Relaxed structures: Fm-3m HfO2(110) on F-43m AlAs(110)

4 cells of HfO2(110) on 3 of AlAs(110), with [1-10] along [1-1-2]; the film is strained by −2.6% and −2.6% in the plane and +2.5% along its normal. The learned potential PET-MAD placed the film on the substrate, for up to three pairs of terminations. DFT then relaxed up to 6 Å on each side of the interface, with the rest of the substrate held and the rest of the film rigid, and the same atoms of each slab alone.

The interface (27 Al, 27 As, 44 Hf and 88 O atoms), relaxed in r2SCAN+rVV10:
186
Lattice="4.0073 5.6672 0 -8.0146 5.6672 0 0 0 51.2" pbc="T T F"
As -2.008 4.08 6.893
As 2 4.08 6.893
As -2.008 9.747 6.893
Al -4.011 5.238 7.572
Al -0.003 5.238 7.572
Al -4.011 10.905 7.572
Al -2.003 2.849 9.014
Al 2.004 2.848 9.014
Al -2.003 8.516 9.014
As -0.001 1.425 9.128
As -4.008 7.093 9.128
As -0.001 7.093 9.128
As -2.003 4.222 11.091
As 2.005 4.222 11.091
Al -4.006 5.652 11.131
Al 0.001 5.652 11.131
As -2.003 9.889 11.091
Al -4.006 11.32 11.131
As 0 1.417 13.114
Al -2.004 2.834 13.114
Al 2.004 2.834 13.114
As -4.007 7.084 13.114
As 0 7.084 13.114
Al -2.004 8.501 13.114
Al 0 0 15.117
As -6.011 4.25 15.117
As -2.004 4.25 15.117
As 2.004 4.25 15.117
Al -4.007 5.667 15.117
Al 0 5.667 15.117
As 0 1.417 17.121
Al -2.004 2.834 17.121
Al 2.004 2.834 17.121
As -4.007 7.084 17.121
As 0 7.084 17.121
Al -2.004 8.501 17.121
As 1.99 4.232 19.113
Al -4 5.609 19.093
Al 0.016 5.697 19.116
Al -4.017 11.309 19.091
As -1.961 4.245 19.155
As -2.022 9.868 19.195
As -0.024 1.409 21.105
As -4.022 6.973 21.091
As 0.056 7.181 21.066
Al -5.976 8.421 21.074
Al -1.962 2.927 21.249
Al -2.056 8.412 21.24
Al -4.055 10.855 22.601
Al 0.299 5.676 22.942
Al -4.087 5.572 23.101
As 2.002 3.935 23.165
As -1.855 4.446 23.224
As -2.051 9.732 23.377
O 0.812 6.695 24.254
O -4.461 6.49 24.512
Hf -1.52 4.43 25.941
Hf -5.175 7.48 25.939
O -1.289 2.391 25.985
O -3.469 3.883 26.043
O -7.013 6.502 25.959
Hf 0.691 7.465 25.969
Hf -3.34 10.141 26.025
O 2.726 3.924 26.069
O -1.091 6.415 26.1
O -3.176 8.133 26.16
Hf -0.208 1.702 27.543
O -0.101 3.999 27.472
O -4.371 6.472 27.615
O 1.58 6.469 27.59
O -2.137 9.789 27.643
Hf -2.222 7.244 27.677
Hf 1.885 4.427 27.919
O -2.23 5.159 27.919
O -6.278 8.019 27.922
O -0.307 8.034 27.945
O -4.228 10.964 27.892
Hf -4.146 4.415 27.983
O -1.103 2.298 29.405
O -3.109 7.967 29.48
Hf -1.142 4.455 29.647
Hf 0.821 7.237 29.6
Hf -5.194 7.267 29.618
Hf -3.14 10.166 29.618
O -3.127 3.69 29.7
O -5.09 5.127 29.703
O 0.893 5.094 29.669
O -7.122 6.546 29.74
O -1.131 6.523 29.694
O -5.12 9.398 29.658
Hf -0.131 1.593 31.463
O -0.146 3.73 31.463
Hf -4.138 4.426 31.463
Hf 1.873 4.426 31.463
O -2.118 5.124 31.463
O -4.154 6.564 31.463
O 1.857 6.564 31.463
Hf -2.134 7.26 31.463
O -6.125 7.957 31.463
O -0.114 7.957 31.463
O -2.15 9.397 31.463
O -4.121 10.791 31.463
O -1.116 2.29 33.289
O -3.152 3.73 33.289
Hf -1.132 4.426 33.289
O -5.123 5.124 33.289
O 0.888 5.124 33.289
O -7.159 6.564 33.289
O -1.148 6.564 33.289
Hf -5.14 7.26 33.289
Hf 0.871 7.26 33.289
O -3.12 7.957 33.289
O -5.155 9.397 33.289
Hf -3.136 10.094 33.289
Hf -0.131 1.593 35.115
O -0.146 3.73 35.115
Hf -4.138 4.426 35.115
Hf 1.873 4.426 35.115
O -2.118 5.124 35.115
O -4.154 6.564 35.115
O 1.857 6.564 35.115
Hf -2.134 7.26 35.115
O -6.125 7.957 35.115
O -0.114 7.957 35.115
O -2.15 9.397 35.115
O -4.121 10.791 35.115
O -1.116 2.29 36.941
O -3.152 3.73 36.941
Hf -1.132 4.426 36.941
O -5.123 5.124 36.941
O 0.888 5.124 36.941
O -7.159 6.564 36.941
O -1.148 6.564 36.941
Hf -5.14 7.26 36.941
Hf 0.871 7.26 36.941
O -3.12 7.957 36.941
O -5.155 9.397 36.941
Hf -3.136 10.094 36.941
Hf -0.131 1.593 38.767
O -0.146 3.73 38.767
Hf -4.138 4.426 38.767
Hf 1.873 4.426 38.767
O -2.118 5.124 38.767
O -4.154 6.564 38.767
O 1.857 6.564 38.767
Hf -2.134 7.26 38.767
O -6.125 7.957 38.767
O -0.114 7.957 38.767
O -2.15 9.397 38.767
O -4.121 10.791 38.767
Hf -1.13 4.424 40.528
Hf -5.137 7.258 40.528
Hf 0.874 7.258 40.528
Hf -3.134 10.091 40.528
O -1.103 2.283 40.597
O -3.14 3.722 40.594
O -5.111 5.116 40.597
O 0.9 5.116 40.597
O -7.147 6.555 40.594
O -1.136 6.555 40.594
O -3.107 7.95 40.597
O -5.143 9.389 40.594
O -0.149 3.732 42.413
O -2.136 5.138 42.418
O -4.156 6.566 42.413
O 1.855 6.566 42.413
O -6.144 7.972 42.418
O -0.133 7.972 42.418
O -2.153 9.399 42.413
O -4.14 10.805 42.418
Hf -0.136 1.597 42.581
Hf -4.143 4.431 42.581
Hf 1.868 4.431 42.581
Hf -2.139 7.264 42.581
Hf -1.137 4.431 44.033
Hf -5.144 7.264 44.033
Hf 0.867 7.264 44.033
Hf -3.14 10.098 44.033
O -1.147 2.312 44.289
O -3.119 3.707 44.296
O -5.155 5.146 44.289
O 0.856 5.146 44.289
O -7.126 6.541 44.296
O -1.115 6.541 44.296
O -3.151 7.979 44.289
O -5.122 9.374 44.296

The strained slab of Fm-3m HfO2(110) alone (44 Hf and 88 O atoms), relaxed in r2SCAN+rVV10:
132
Lattice="4.0073 5.6672 0 -8.0146 5.6672 0 0 0 33.6" pbc="T T F"
O 0.363 5.443 7.276
O -3.644 8.277 7.276
O 0.672 0.974 7.764
O -3.335 3.806 7.764
O -1.399 2.44 7.935
O -5.406 5.273 7.935
Hf -1.291 4.576 8.076
Hf 0.629 7.293 8.076
Hf -5.299 7.41 8.076
Hf -3.378 10.126 8.076
O 2.551 3.897 8.158
O -1.456 6.731 8.158
Hf -0.312 1.671 9.425
Hf -4.319 4.504 9.425
O -0.151 3.928 9.654
O 1.621 6.433 9.653
O -4.158 6.762 9.654
O -2.386 9.267 9.653
O -2.329 5.027 9.89
O -6.336 7.861 9.891
O -0.142 8.12 9.891
O -4.149 10.954 9.891
Hf 1.891 4.363 9.971
Hf -2.116 7.197 9.971
O -1.023 2.174 11.463
O -5.031 5.007 11.463
O -1.073 6.459 11.606
O -5.08 9.292 11.606
Hf -1.157 4.329 11.674
O 0.931 5.043 11.736
Hf -5.164 7.162 11.674
Hf 0.908 7.249 11.674
O -3.076 7.876 11.736
Hf -3.1 10.082 11.674
O -3.02 3.586 11.881
O -7.027 6.419 11.881
Hf -0.127 1.54 13.496
O -0.143 3.677 13.496
Hf -4.135 4.374 13.496
Hf 1.876 4.374 13.496
O -2.115 5.071 13.496
O -4.15 6.511 13.496
O 1.861 6.511 13.496
Hf -2.131 7.207 13.496
O -6.122 7.904 13.496
O -0.111 7.904 13.496
O -2.147 9.344 13.496
O -4.118 10.738 13.496
O -1.113 2.237 15.322
O -3.148 3.677 15.322
Hf -1.129 4.374 15.322
O -5.12 5.071 15.322
O 0.891 5.071 15.322
O -7.156 6.511 15.322
O -1.145 6.511 15.322
Hf -5.136 7.207 15.322
Hf 0.875 7.207 15.322
O -3.116 7.905 15.322
O -5.152 9.344 15.322
Hf -3.133 10.041 15.322
Hf -0.127 1.54 17.148
O -0.143 3.677 17.148
Hf -4.135 4.374 17.148
Hf 1.876 4.374 17.148
O -2.115 5.071 17.148
O -4.15 6.511 17.148
O 1.861 6.511 17.148
Hf -2.131 7.207 17.148
O -6.122 7.904 17.148
O -0.111 7.904 17.148
O -2.147 9.344 17.148
O -4.118 10.738 17.148
O -1.113 2.237 18.974
O -3.148 3.677 18.973
Hf -1.129 4.374 18.974
O -5.12 5.071 18.974
O 0.891 5.071 18.974
O -7.156 6.511 18.973
O -1.145 6.511 18.973
Hf -5.136 7.207 18.974
Hf 0.875 7.207 18.974
O -3.116 7.905 18.974
O -5.152 9.344 18.973
Hf -3.133 10.041 18.974
Hf -0.127 1.54 20.799
O -0.143 3.677 20.799
Hf -4.135 4.374 20.799
Hf 1.876 4.374 20.799
O -2.115 5.071 20.8
O -4.15 6.511 20.799
O 1.861 6.511 20.799
Hf -2.131 7.207 20.799
O -6.122 7.904 20.8
O -0.111 7.904 20.8
O -2.147 9.344 20.799
O -4.118 10.738 20.8
O -1.1 2.23 22.63
O -3.137 3.669 22.627
Hf -1.127 4.371 22.56
O -5.108 5.063 22.63
O 0.903 5.063 22.63
O -7.144 6.502 22.627
O -1.133 6.502 22.627
Hf -5.134 7.205 22.56
Hf 0.877 7.205 22.56
O -3.104 7.897 22.63
O -5.14 9.336 22.627
Hf -3.131 10.039 22.56
O -0.146 3.679 24.445
O -4.153 6.513 24.445
O 1.858 6.513 24.445
O -2.149 9.347 24.445
O -2.133 5.085 24.451
O -6.141 7.919 24.451
O -0.129 7.919 24.451
O -4.137 10.752 24.451
Hf -0.133 1.544 24.613
Hf -4.14 4.378 24.613
Hf 1.871 4.378 24.613
Hf -2.136 7.212 24.613
Hf -1.134 4.378 26.066
Hf -5.141 7.211 26.066
Hf 0.87 7.211 26.066
Hf -3.137 10.045 26.066
O -1.144 2.259 26.321
O -3.115 3.654 26.329
O -5.152 5.093 26.321
O 0.859 5.093 26.321
O -7.123 6.488 26.329
O -1.112 6.488 26.329
O -3.148 7.927 26.321
O -5.119 9.322 26.329
